Relaxed surfaces of GeSb2 (P-3m1)

Miller indices refer to the conventional cell with roughly a = 4.1 Å, c = 10.4 Å. A slab's termination, or an adsorbate's site, needn't be the most stable one. Unless it was free, the lattice is the bulk crystal's, which may come from another functional.

A (01-13) slab (10 Ge and 20 Sb atoms), relaxed in r2SCAN+rVV10:
30
Lattice="4.095 0 0 -2.0475 15.2293 0 0 0 26.1503" pbc="T T F"
Sb 2.045 3.634 7.104
Ge -0.003 1.994 7.748
Sb -0.006 14.811 7.94
Sb 2.045 12.778 8.566
Sb 2.036 8.732 8.95
Ge -0.013 10.542 8.997
Sb -0.007 6.207 9.601
Ge 2.036 4.409 9.677
Sb 0.003 2.16 10.496
Sb 2.046 0.13 10.763
Ge 2.048 13.092 11.297
Sb 0.001 11.33 11.594
Sb 2.045 8.712 11.902
Ge -0.009 6.9 12.203
Sb 2.054 4.72 12.801
Sb -0.007 2.712 13.349
Ge 2.056 0.532 13.948
Sb 2.05 13.95 14.248
Sb -0.001 11.332 14.557
Ge 2.047 9.57 14.853
Sb 0.001 7.302 15.387
Sb 2.045 5.272 15.654
Sb 2.055 1.225 16.549
Ge 0.012 3.023 16.474
Ge 0.013 12.12 17.153
Sb 2.059 13.93 17.201
Sb 2.05 9.884 17.584
Sb 0.006 7.851 18.21
Ge 2.05 5.438 18.402
Sb 0.002 3.798 19.047
